Relaxed structures from a DFT study of the reaction Si2H6 → SiH3* + SiH3* (dissociative adsorption) on bare TiN(100)

They can include metastable forms and reference structures, such as a clean host or a free molecule. Learned potentials proposed many of the starting structures, and made any amorphous part.

A slab (H6N52Si2Ti52), relaxed in r2SCAN+rVV10 with the first 52 atoms held:
112
Lattice="10.77 0 0 0 10.77 0 0 0 25" pbc="T T F"
N 0 0 6
Ti 2.071 0.414 6
N 4.142 0.828 6
Ti 6.213 1.243 6
N 8.285 1.657 6
Ti 10.356 2.071 6
N 1.657 2.485 6
Ti 3.728 2.9 6
N 5.799 3.314 6
Ti 7.87 3.728 6
N 9.941 4.142 6
Ti 1.243 4.557 6
N 3.314 4.971 6
Ti 5.385 5.385 6
N 7.456 5.799 6
Ti 9.527 6.213 6
N 0.828 6.628 6
Ti 2.9 7.042 6
N 4.971 7.456 6
Ti 7.042 7.87 6
N 9.113 8.285 6
Ti 0.414 8.699 6
N 2.485 9.113 6
Ti 4.557 9.527 6
N 6.628 9.941 6
Ti 8.699 10.356 6
Ti 0 0 8.112
N 2.071 0.414 8.112
Ti 4.142 0.828 8.112
N 6.213 1.243 8.112
Ti 8.285 1.657 8.112
N 10.356 2.071 8.112
Ti 1.657 2.485 8.112
N 3.728 2.9 8.112
Ti 5.799 3.314 8.112
N 7.87 3.728 8.112
Ti 9.941 4.142 8.112
N 1.243 4.557 8.112
Ti 3.314 4.971 8.112
N 5.385 5.385 8.112
Ti 7.456 5.799 8.112
N 9.527 6.213 8.112
Ti 0.828 6.628 8.112
N 2.9 7.042 8.112
Ti 4.971 7.456 8.112
N 7.042 7.87 8.112
Ti 9.113 8.285 8.112
N 0.414 8.699 8.112
Ti 2.485 9.113 8.112
N 4.557 9.527 8.112
Ti 6.628 9.941 8.112
N 8.699 10.356 8.112
N 0 0 10.239
Ti 2.073 0.419 10.222
N 4.143 0.831 10.243
Ti 6.211 1.251 10.232
N 8.284 1.657 10.24
Ti 10.355 2.071 10.222
N 1.66 2.488 10.242
Ti 3.737 2.914 10.242
N 5.798 3.315 10.238
Ti 7.858 3.734 10.233
N 9.942 4.142 10.24
Ti 1.252 4.558 10.23
N 3.316 4.972 10.237
N 7.453 5.798 10.237
Ti 9.517 6.211 10.23
N 0.828 6.628 10.24
Ti 2.913 7.035 10.233
N 4.972 7.455 10.237
Ti 7.033 7.856 10.242
N 9.11 8.282 10.242
Ti 0.414 8.7 10.223
N 2.486 9.113 10.24
Ti 4.559 9.519 10.232
N 6.627 9.939 10.243
Ti 8.697 10.35 10.222
Ti 5.384 5.385 10.272
Ti 0 0 12.233
Ti 4.14 0.825 12.238
Ti 8.291 1.651 12.231
Ti 1.658 2.482 12.237
Ti 9.952 4.139 12.231
Ti 0.818 6.631 12.231
Ti 9.112 8.288 12.237
Ti 2.479 9.118 12.231
Ti 6.629 9.945 12.238
Ti 5.806 3.299 12.266
Ti 3.298 4.975 12.265
Ti 7.472 5.795 12.265
Ti 4.964 7.471 12.266
N 2.069 0.415 12.39
N 6.218 1.235 12.392
N 10.359 2.068 12.39
N 3.724 2.893 12.397
N 7.889 3.715 12.356
N 1.236 4.556 12.391
N 5.385 5.385 12.408
N 9.534 6.214 12.391
N 2.881 7.055 12.356
N 7.046 7.877 12.397
N 0.411 8.701 12.39
N 4.552 9.535 12.392
N 8.701 10.355 12.39
H 6.106 3.389 14.469
H 3.267 5.287 14.467
H 7.5 5.474 14.472
H 4.661 7.371 14.471
Si 6.348 4.735 15.088
Si 4.417 6.025 15.088
H 6.821 4.415 16.466
H 3.939 6.34 16.465

A slab (H6N52Si2Ti52), relaxed in r2SCAN+rVV10 with the first 52 atoms held:
112
Lattice="10.77 0 0 0 10.77 0 0 0 25" pbc="T T F"
N 0 0 6
Ti 2.071 0.414 6
N 4.142 0.828 6
Ti 6.213 1.243 6
N 8.285 1.657 6
Ti 10.356 2.071 6
N 1.657 2.485 6
Ti 3.728 2.9 6
N 5.799 3.314 6
Ti 7.87 3.728 6
N 9.941 4.142 6
Ti 1.243 4.557 6
N 3.314 4.971 6
Ti 5.385 5.385 6
N 7.456 5.799 6
Ti 9.527 6.213 6
N 0.828 6.628 6
Ti 2.9 7.042 6
N 4.971 7.456 6
Ti 7.042 7.87 6
N 9.113 8.285 6
Ti 0.414 8.699 6
N 2.485 9.113 6
Ti 4.557 9.527 6
N 6.628 9.941 6
Ti 8.699 10.356 6
Ti 0 0 8.112
N 2.071 0.414 8.112
Ti 4.142 0.828 8.112
N 6.213 1.243 8.112
Ti 8.285 1.657 8.112
N 10.356 2.071 8.112
Ti 1.657 2.485 8.112
N 3.728 2.9 8.112
Ti 5.799 3.314 8.112
N 7.87 3.728 8.112
Ti 9.941 4.142 8.112
N 1.243 4.557 8.112
Ti 3.314 4.971 8.112
N 5.385 5.385 8.112
Ti 7.456 5.799 8.112
N 9.527 6.213 8.112
Ti 0.828 6.628 8.112
N 2.9 7.042 8.112
Ti 4.971 7.456 8.112
N 7.042 7.87 8.112
Ti 9.113 8.285 8.112
N 0.414 8.699 8.112
Ti 2.485 9.113 8.112
N 4.557 9.527 8.112
Ti 6.628 9.941 8.112
N 8.699 10.356 8.112
N 0 0.001 10.24
Ti 2.072 0.419 10.225
N 4.142 0.831 10.243
Ti 6.21 1.253 10.234
N 8.284 1.657 10.241
Ti 10.354 2.072 10.223
N 1.66 2.487 10.244
N 5.798 3.314 10.234
Ti 7.855 3.726 10.234
N 9.941 4.143 10.242
Ti 1.257 4.558 10.234
N 3.314 4.971 10.234
N 7.453 5.797 10.243
Ti 9.528 6.213 10.223
N 0.83 6.627 10.241
Ti 2.904 7.032 10.234
N 4.971 7.454 10.244
Ti 7.04 7.865 10.225
N 9.112 8.283 10.24
Ti 0.415 8.7 10.225
N 2.486 9.112 10.242
Ti 4.556 9.527 10.225
N 6.626 9.942 10.242
Ti 8.697 10.355 10.225
Ti 3.738 2.912 10.252
Ti 5.374 5.373 10.252
Ti 4.139 0.824 12.24
Ti 8.291 1.653 12.233
Ti 1.653 2.481 12.238
Ti 9.942 4.142 12.233
Ti 7.459 5.803 12.238
Ti 0.821 6.632 12.233
Ti 4.973 7.461 12.241
Ti 9.111 8.286 12.234
Ti 2.485 9.114 12.235
Ti 6.628 9.941 12.235
Ti 0 10.768 12.235
Ti 5.808 3.308 12.272
Ti 3.304 4.976 12.271
N 2.069 0.412 12.392
N 6.217 1.23 12.379
N 10.356 2.069 12.391
N 3.722 2.892 12.399
N 7.885 3.729 12.382
N 1.228 4.555 12.382
N 5.39 5.392 12.399
N 9.526 6.215 12.391
N 2.895 7.055 12.379
N 7.043 7.872 12.392
N 0.413 8.7 12.391
N 4.556 9.527 12.393
N 8.7 10.355 12.391
H 6.211 3.126 14.358
H 2.903 5.16 14.356
H 4.263 1.961 15.272
H 4.852 6.336 15.257
Si 5.148 3.145 15.415
Si 3.97 5.152 15.41
H 5.913 3.012 16.686
H 3.208 5.291 16.682

A slab (H6N52Si2Ti52), relaxed in r2SCAN+rVV10 with the first 52 atoms held:
112
Lattice="10.77 0 0 0 10.77 0 0 0 25" pbc="T T F"
N 0 0 6
Ti 2.071 0.414 6
N 4.142 0.828 6
Ti 6.213 1.243 6
N 8.285 1.657 6
Ti 10.356 2.071 6
N 1.657 2.485 6
Ti 3.728 2.9 6
N 5.799 3.314 6
Ti 7.87 3.728 6
N 9.941 4.142 6
Ti 1.243 4.557 6
N 3.314 4.971 6
Ti 5.385 5.385 6
N 7.456 5.799 6
Ti 9.527 6.213 6
N 0.828 6.628 6
Ti 2.9 7.042 6
N 4.971 7.456 6
Ti 7.042 7.87 6
N 9.113 8.285 6
Ti 0.414 8.699 6
N 2.485 9.113 6
Ti 4.557 9.527 6
N 6.628 9.941 6
Ti 8.699 10.356 6
Ti 0 0 8.112
N 2.071 0.414 8.112
Ti 4.142 0.828 8.112
N 6.213 1.243 8.112
Ti 8.285 1.657 8.112
N 10.356 2.071 8.112
Ti 1.657 2.485 8.112
N 3.728 2.9 8.112
Ti 5.799 3.314 8.112
N 7.87 3.728 8.112
Ti 9.941 4.142 8.112
N 1.243 4.557 8.112
Ti 3.314 4.971 8.112
N 5.385 5.385 8.112
Ti 7.456 5.799 8.112
N 9.527 6.213 8.112
Ti 0.828 6.628 8.112
N 2.9 7.042 8.112
Ti 4.971 7.456 8.112
N 7.042 7.87 8.112
Ti 9.113 8.285 8.112
N 0.414 8.699 8.112
Ti 2.485 9.113 8.112
N 4.557 9.527 8.112
Ti 6.628 9.941 8.112
N 8.699 10.356 8.112
Ti 2.071 0.415 10.229
N 4.142 0.828 10.243
Ti 6.213 1.242 10.231
N 8.284 1.658 10.242
Ti 10.356 2.069 10.228
N 1.658 2.486 10.243
Ti 3.727 2.899 10.23
N 5.798 3.314 10.243
Ti 7.867 3.728 10.227
N 9.942 4.142 10.236
Ti 1.247 4.558 10.227
N 3.316 4.971 10.242
Ti 5.387 5.385 10.23
N 7.456 5.8 10.243
Ti 9.527 6.215 10.226
N 0.829 6.628 10.243
Ti 2.899 7.042 10.23
N 4.971 7.456 10.242
Ti 7.042 7.871 10.229
N 9.113 8.286 10.241
Ti 0.416 8.697 10.228
N 2.486 9.113 10.243
Ti 4.557 9.528 10.229
N 6.628 9.942 10.243
Ti 8.698 10.358 10.228
N 0.001 10.768 10.241
Ti 4.141 0.828 12.24
Ti 8.288 1.662 12.243
Ti 1.653 2.486 12.243
Ti 5.8 3.314 12.24
Ti 9.942 4.144 12.224
Ti 3.313 4.97 12.24
Ti 7.461 5.798 12.244
Ti 0.826 6.625 12.243
Ti 4.973 7.456 12.24
Ti 9.113 8.285 12.237
Ti 2.485 9.112 12.239
Ti 6.63 9.943 12.239
Ti 0 10.768 12.237
N 2.07 0.414 12.394
N 6.213 1.243 12.395
N 10.356 2.072 12.374
N 3.729 2.9 12.394
N 7.872 3.729 12.39
N 1.242 4.556 12.39
N 5.385 5.385 12.394
N 9.528 6.213 12.375
N 2.9 7.041 12.393
N 7.043 7.872 12.394
N 0.414 8.699 12.393
N 4.557 9.527 12.393
N 8.7 10.356 12.393
H 9.066 2.187 15.103
H 0.68 2.646 15.131
H 8.398 5.616 15.118
H 0.013 6.076 15.115
Si 10.144 2.971 15.764
Si 9.699 5.29 15.764
H 10.209 2.543 17.188
H 9.618 5.715 17.188

A slab (H6N52Si2Ti52), relaxed in r2SCAN+rVV10 with the first 52 atoms held:
112
Lattice="10.77 0 0 0 10.77 0 0 0 25" pbc="T T F"
N 0 0 6
Ti 2.071 0.414 6
N 4.142 0.828 6
Ti 6.214 1.243 6
N 8.285 1.657 6
Ti 10.356 2.071 6
N 1.657 2.485 6
Ti 3.728 2.9 6
N 5.799 3.314 6
Ti 7.87 3.728 6
N 9.942 4.142 6
Ti 1.243 4.557 6
N 3.314 4.971 6
Ti 5.385 5.385 6
N 7.456 5.799 6
Ti 9.527 6.214 6
N 0.828 6.628 6
Ti 2.9 7.042 6
N 4.971 7.456 6
Ti 7.042 7.87 6
N 9.113 8.285 6
Ti 0.414 8.699 6
N 2.485 9.113 6
Ti 4.557 9.527 6
N 6.628 9.942 6
Ti 8.699 10.356 6
Ti 0 0 8.112
N 2.071 0.414 8.112
Ti 4.142 0.828 8.112
N 6.214 1.243 8.112
Ti 8.285 1.657 8.112
N 10.356 2.071 8.112
Ti 1.657 2.485 8.112
N 3.728 2.9 8.112
Ti 5.799 3.314 8.112
N 7.87 3.728 8.112
Ti 9.942 4.142 8.112
N 1.243 4.557 8.112
Ti 3.314 4.971 8.112
N 5.385 5.385 8.112
Ti 7.456 5.799 8.112
N 9.527 6.214 8.112
Ti 0.828 6.628 8.112
N 2.9 7.042 8.112
Ti 4.971 7.456 8.112
N 7.042 7.87 8.112
Ti 9.113 8.285 8.112
N 0.414 8.699 8.112
Ti 2.485 9.113 8.112
N 4.557 9.527 8.112
Ti 6.628 9.942 8.112
N 8.699 10.356 8.112
N 10.769 0.001 10.238
Ti 2.058 0.422 10.233
N 4.142 0.828 10.241
Ti 6.223 1.244 10.231
N 8.287 1.659 10.237
N 1.654 2.484 10.237
Ti 3.717 2.897 10.23
N 5.799 3.314 10.24
Ti 7.882 3.722 10.233
N 9.943 4.14 10.237
Ti 1.235 4.542 10.242
N 3.312 4.968 10.241
Ti 5.386 5.385 10.223
N 7.458 5.799 10.24
Ti 9.53 6.205 10.231
N 0.827 6.625 10.243
Ti 2.897 7.036 10.222
N 4.971 7.456 10.238
Ti 7.044 7.876 10.222
N 9.114 8.287 10.243
Ti 0.412 8.705 10.231
N 2.485 9.114 10.24
Ti 4.557 9.526 10.222
N 6.631 9.944 10.242
Ti 8.707 10.371 10.241
Ti 10.356 2.07 10.272
Ti 4.153 0.824 12.231
Ti 5.788 3.317 12.231
Ti 3.313 4.974 12.237
Ti 7.45 5.804 12.231
Ti 0.83 6.632 12.237
Ti 4.971 7.456 12.233
Ti 9.111 8.279 12.238
Ti 2.492 9.108 12.231
Ti 6.629 9.939 12.236
Ti 8.269 1.662 12.265
Ti 1.673 2.48 12.265
Ti 9.935 4.158 12.265
Ti 0.006 10.753 12.265
N 2.089 0.401 12.356
N 6.207 1.242 12.392
N 10.356 2.071 12.407
N 3.735 2.9 12.391
N 7.852 3.741 12.355
N 1.247 4.563 12.396
N 5.382 5.388 12.39
N 9.522 6.221 12.393
N 2.902 7.041 12.39
N 7.04 7.871 12.39
N 0.419 8.691 12.392
N 4.559 9.525 12.39
N 8.695 10.349 12.396
H 0.31 0.079 14.475
H 8.239 1.976 14.47
H 1.701 2.165 14.471
H 9.631 4.061 14.471
Si 0.551 1.426 15.091
Si 9.389 2.715 15.089
H 1.026 1.113 16.469
H 8.913 3.032 16.466

A slab (H6N52Si2Ti52), relaxed in r2SCAN+rVV10 with the first 52 atoms held:
112
Lattice="10.77 0 0 0 10.77 0 0 0 25" pbc="T T F"
N 0 0 6
Ti 2.071 0.414 6
N 4.142 0.828 6
Ti 6.213 1.243 6
N 8.285 1.657 6
Ti 10.356 2.071 6
N 1.657 2.485 6
Ti 3.728 2.9 6
N 5.799 3.314 6
Ti 7.87 3.728 6
N 9.941 4.142 6
Ti 1.243 4.557 6
N 3.314 4.971 6
Ti 5.385 5.385 6
N 7.456 5.799 6
Ti 9.527 6.213 6
N 0.828 6.628 6
Ti 2.9 7.042 6
N 4.971 7.456 6
Ti 7.042 7.87 6
N 9.113 8.285 6
Ti 0.414 8.699 6
N 2.485 9.113 6
Ti 4.557 9.527 6
N 6.628 9.941 6
Ti 8.699 10.356 6
Ti 0 0 8.112
N 2.071 0.414 8.112
Ti 4.142 0.828 8.112
N 6.213 1.243 8.112
Ti 8.285 1.657 8.112
N 10.356 2.071 8.112
Ti 1.657 2.485 8.112
N 3.728 2.9 8.112
Ti 5.799 3.314 8.112
N 7.87 3.728 8.112
Ti 9.941 4.142 8.112
N 1.243 4.557 8.112
Ti 3.314 4.971 8.112
N 5.385 5.385 8.112
Ti 7.456 5.799 8.112
N 9.527 6.213 8.112
Ti 0.828 6.628 8.112
N 2.9 7.042 8.112
Ti 4.971 7.456 8.112
N 7.042 7.87 8.112
Ti 9.113 8.285 8.112
N 0.414 8.699 8.112
Ti 2.485 9.113 8.112
N 4.557 9.527 8.112
Ti 6.628 9.941 8.112
N 8.699 10.356 8.112
N 0.004 0 10.234
Ti 2.086 0.418 10.226
N 4.143 0.831 10.243
Ti 6.198 1.266 10.235
N 8.283 1.656 10.239
Ti 10.353 2.066 10.209
N 1.661 2.484 10.239
Ti 3.752 2.906 10.239
N 5.794 3.316 10.245
Ti 7.842 3.725 10.231
N 9.941 4.139 10.236
Ti 1.257 4.557 10.232
N 3.314 4.971 10.237
N 7.453 5.794 10.243
Ti 9.519 6.212 10.225
N 0.831 6.629 10.238
Ti 2.925 7.041 10.239
N 4.973 7.457 10.234
Ti 7.024 7.855 10.236
N 9.11 8.284 10.236
Ti 0.419 8.703 10.214
N 2.489 9.115 10.242
Ti 4.557 9.531 10.24
N 6.627 9.944 10.241
Ti 8.698 10.354 10.214
Ti 5.381 5.37 10.283
Ti 8.315 1.653 12.235
Ti 1.645 2.459 12.23
Ti 9.966 4.126 12.229
Ti 7.572 5.801 12.237
Ti 0.805 6.643 12.231
Ti 9.114 8.303 12.23
Ti 2.467 9.121 12.238
Ti 6.647 9.961 12.234
Ti 0.002 10.767 12.228
Ti 4.136 0.81 12.314
N 6.248 1.212 12.341
N 3.691 2.91 12.323
Ti 3.19 4.949 12.254
Ti 4.962 7.576 12.271
N 2.058 0.412 12.383
N 10.358 2.063 12.381
Ti 5.818 3.197 12.361
N 7.883 3.724 12.388
N 1.225 4.55 12.398
N 9.536 6.216 12.396
N 2.889 7.045 12.37
N 7.057 7.868 12.387
N 0.413 8.704 12.384
N 4.556 9.539 12.4
N 8.71 10.354 12.383
N 5.404 5.381 12.554
Si 5.076 5.646 14.226
H 4.329 1.04 14.373
H 4.921 7.174 14.352
H 3.695 5.133 14.561
Si 5.248 2.241 14.761
H 6.091 5.299 15.248
H 6.299 1.461 15.503
H 4.371 2.797 15.852

A slab (H6N52Si2Ti52), relaxed in r2SCAN+rVV10 with the first 52 atoms held:
112
Lattice="10.77 0 0 0 10.77 0 0 0 25" pbc="T T F"
N 0 0 6
Ti 2.071 0.414 6
N 4.142 0.828 6
Ti 6.214 1.243 6
N 8.285 1.657 6
Ti 10.356 2.071 6
N 1.657 2.485 6
Ti 3.728 2.9 6
N 5.799 3.314 6
Ti 7.87 3.728 6
N 9.942 4.142 6
Ti 1.243 4.557 6
N 3.314 4.971 6
Ti 5.385 5.385 6
N 7.456 5.799 6
Ti 9.527 6.214 6
N 0.828 6.628 6
Ti 2.9 7.042 6
N 4.971 7.456 6
Ti 7.042 7.87 6
N 9.113 8.285 6
Ti 0.414 8.699 6
N 2.485 9.113 6
Ti 4.557 9.527 6
N 6.628 9.942 6
Ti 8.699 10.356 6
Ti 0 0 8.112
N 2.071 0.414 8.112
Ti 4.142 0.828 8.112
N 6.214 1.243 8.112
Ti 8.285 1.657 8.112
N 10.356 2.071 8.112
Ti 1.657 2.485 8.112
N 3.728 2.9 8.112
Ti 5.799 3.314 8.112
N 7.87 3.728 8.112
Ti 9.942 4.142 8.112
N 1.243 4.557 8.112
Ti 3.314 4.971 8.112
N 5.385 5.385 8.112
Ti 7.456 5.799 8.112
N 9.527 6.214 8.112
Ti 0.828 6.628 8.112
N 2.9 7.042 8.112
Ti 4.971 7.456 8.112
N 7.042 7.87 8.112
Ti 9.113 8.285 8.112
N 0.414 8.699 8.112
Ti 2.485 9.113 8.112
N 4.557 9.527 8.112
Ti 6.628 9.942 8.112
N 8.699 10.356 8.112
N 10.766 0 10.237
Ti 2.064 0.416 10.214
N 4.141 0.828 10.242
Ti 6.219 1.271 10.233
N 8.281 1.659 10.242
Ti 10.336 2.064 10.227
N 1.657 2.483 10.236
Ti 3.752 2.911 10.229
N 5.799 3.318 10.246
Ti 7.844 3.72 10.241
N 9.941 4.139 10.24
Ti 1.256 4.554 10.223
N 3.319 4.972 10.243
N 7.459 5.795 10.236
Ti 9.516 6.208 10.23
N 0.83 6.628 10.237
Ti 2.923 7.041 10.238
N 4.974 7.453 10.231
Ti 7.026 7.853 10.235
N 9.109 8.287 10.237
Ti 0.415 8.702 10.213
N 2.485 9.114 10.237
Ti 4.557 9.516 10.232
N 6.626 9.944 10.24
Ti 8.696 10.37 10.223
Ti 5.394 5.373 10.286
Ti 10.763 0.001 12.234
Ti 4.12 0.799 12.237
Ti 1.653 2.46 12.228
Ti 9.974 4.127 12.232
Ti 3.203 4.943 12.238
Ti 0.808 6.641 12.23
Ti 9.116 8.306 12.229
Ti 2.46 9.116 12.232
Ti 6.642 9.96 12.232
N 6.201 1.202 12.339
Ti 8.296 1.661 12.313
N 7.901 3.75 12.325
Ti 7.583 5.812 12.252
Ti 4.947 7.573 12.27
N 2.06 0.41 12.382
N 10.363 2.068 12.384
N 3.717 2.891 12.388
Ti 5.809 3.194 12.361
N 1.239 4.548 12.396
N 9.547 6.221 12.398
N 2.889 7.037 12.389
N 7.051 7.874 12.368
N 0.411 8.704 12.383
N 4.543 9.541 12.4
N 8.702 10.349 12.38
N 5.37 5.374 12.552
Si 5.568 5.744 14.224
H 8.028 1.781 14.367
H 5.134 7.217 14.352
H 7.039 5.789 14.564
Si 6.716 2.533 14.759
H 4.752 5.037 15.238
H 6.053 1.406 15.503
H 7.315 3.384 15.848
